Relaxed surfaces of FeMn5 (P-3m1)

Miller indices refer to the conventional cell with roughly a = 4.2 Å, c = 5.2 Å. A slab's termination, or an adsorbate's site, needn't be the most stable one. Unless it was free, the lattice is the bulk crystal's, which may come from another functional.

A (11-20) slab (10 Fe and 50 Mn atoms, net moment 28.2 μB), relaxed in r2SCAN:
60
Lattice="5.2092 0 0 0 14.6997 0 0 0 22.7669" pbc="T T F"
Mn 1.349 2.537 6.804
Mn 3.276 4.825 6.806
Mn 0.513 9.803 7.031
Mn 4.114 12.256 7.034
Mn 2.506 0.022 7.112
Mn 2.118 7.338 7.108
Fe 5.129 0.035 7.214
Mn 3.983 2.387 7.248
Mn 0.641 4.975 7.246
Fe 4.705 7.327 7.217
Mn 3.166 9.79 7.227
Mn 1.461 12.269 7.225
Mn 1.044 1.359 9.076
Mn 3.578 6.005 9.078
Mn 2.311 3.681 9.204
Mn 1.189 8.646 9.151
Fe 4.918 11.03 9.222
Mn 3.437 13.414 9.153
Fe 4.916 3.682 9.26
Mn 3.869 8.541 9.288
Mn 2.314 11.03 9.333
Mn 0.756 13.519 9.285
Mn 3.736 1.183 9.374
Mn 0.888 6.179 9.372
Mn 2.176 0.004 11.367
Mn 0.633 2.371 11.37
Mn 3.313 2.584 11.37
Mn 1.308 4.778 11.37
Mn 3.99 4.989 11.369
Mn 2.446 7.352 11.369
Fe 5.024 7.372 11.37
Mn 0.922 9.711 11.37
Mn 3.652 9.881 11.37
Mn 0.967 12.177 11.368
Mn 3.697 12.345 11.37
Fe 4.807 14.685 11.369
Mn 3.73 1.176 13.363
Mn 0.881 6.176 13.366
Mn 2.307 11.028 13.407
Mn 2.306 3.678 13.537
Fe 4.911 3.678 13.481
Mn 3.864 8.539 13.452
Fe 4.913 11.028 13.52
Mn 0.754 13.518 13.452
Mn 1.184 8.641 13.588
Mn 3.434 13.409 13.59
Mn 1.038 1.355 13.664
Mn 3.57 6.003 13.66
Fe 5.12 0.026 15.523
Mn 3.974 2.376 15.492
Mn 0.642 4.973 15.495
Fe 4.7 7.322 15.519
Mn 3.157 9.787 15.51
Mn 1.451 12.265 15.516
Mn 2.498 0.018 15.628
Mn 2.114 7.332 15.633
Mn 0.505 9.797 15.709
Mn 4.104 12.252 15.709
Mn 1.34 2.533 15.937
Mn 3.277 4.819 15.933

A (10-10) slab (3 Fe and 15 Mn atoms, net moment 7.2 μB), relaxed in r2SCAN with the first 6 atoms held:
18
Lattice="4.2435 0 0 0 5.2092 0 0 0 24.0798" pbc="T T F"
Mn 0 1.172 10.815
Mn 0 3.863 10.815
Mn 2.122 1.346 12.04
Mn 2.122 4.038 12.04
Fe 0 0 13.265
Mn 0 2.605 13.265
Mn 2.122 3.317 7.036
Mn 2.122 0.701 7.273
Mn 0 1.589 8.299
Mn 0 4.204 8.365
Fe 2.122 0.007 9.649
Mn 2.122 2.625 9.672
Mn 2.122 1.292 14.43
Mn 2.122 3.935 14.444
Mn 0 1.258 15.819
Mn 0 3.902 15.776
Fe 2.122 0.091 16.611
Mn 2.122 2.703 16.924
